Tetragonal Pb3W2N6 from first principles

Pb3W2N6 was modelled from Ca3W2N6 (C2; itself a constructed crystal) by replacing Ca by Pb.

Method
The geometry is from PBEsol (our DFT code, 420 eV cutoff) under symmetry constraints. Values from the hybrid HSE06 (our DFT code), the machine-learned potential SevenNet-l3i5 and r2SCAN (our DFT code) follow a separate relaxation.

Computing times, on virtual CPUs of a shared AMD EPYC server
Method | k-points | One run
PBEsol (our DFT code) | 8×8×8 | 50 s on 1 CPU
OFR2 (VASP) | 8×8×8 | not given
r2SCAN (our DFT code) | 8×8×8 | 48 s on 1 CPU
HSE06 (our DFT code) | 8×8×8 | 77 s on 12 CPUs
SevenNet-l3i5 | n/a | under 1 s on 1 CPU
One run is the wall time to compute the 11-atom cell from scratch, at fixed geometry with those k-points, plus any analysis of its bands, orbitals and charges, which differs between methods.

A machine-learned potential finds that this structure, once disturbed, distorts and gains at least 76 meV per atom. HSE06 tends to make a metal's bands too wide and its moments too large, so a GGA is often nearer to measurement. The density of states is a broadened average over interpolated bands, and can be 20% or more from the value at the Fermi level itself.

Properties
Property | Method and value
Formation energy (eV/atom) | PBEsol gives 0.081, HSE06 gives 0.272, SevenNet-l3i5 gives 0.029, r2SCAN gives 0.065
Volume per atom (Å³) | PBEsol gives 15.12, HSE06 gives 15.53, SevenNet-l3i5 gives 15.76, r2SCAN gives 15.47
Bulk modulus (GPa) | SevenNet-l3i5 gives 111
Density of states within 0.4 eV of E_F (states/eV per atom) | PBEsol gives 0.11, HSE06 gives 0.07, r2SCAN gives 0.08
Highest phonon at Γ (cm⁻¹) | PBEsol gives 835, SevenNet-l3i5 gives 742, r2SCAN gives 858

It has no band gap in PBEsol, and the states at the Fermi level are mainly N p. It has none in HSE06 either. Local-orbital PBEsol in the program SIESTA disagrees on the formation energy, giving −0.140 eV/atom.

Stability
At 0 K, PBEsol finds almost no stiffness against one strain. In PBEsol it is unstable against its elements.

Structure
Tetragonal, I4/mmm (No. 139), with a = 3.932 Å, c = 21.504 Å
N 8g (0, 1/2, 0.0850), 4e (0, 0, 0.3115)
Pb 2a (0, 0, 0), 4e (0, 0, 0.1828)
W 4e (0, 0, 0.3959)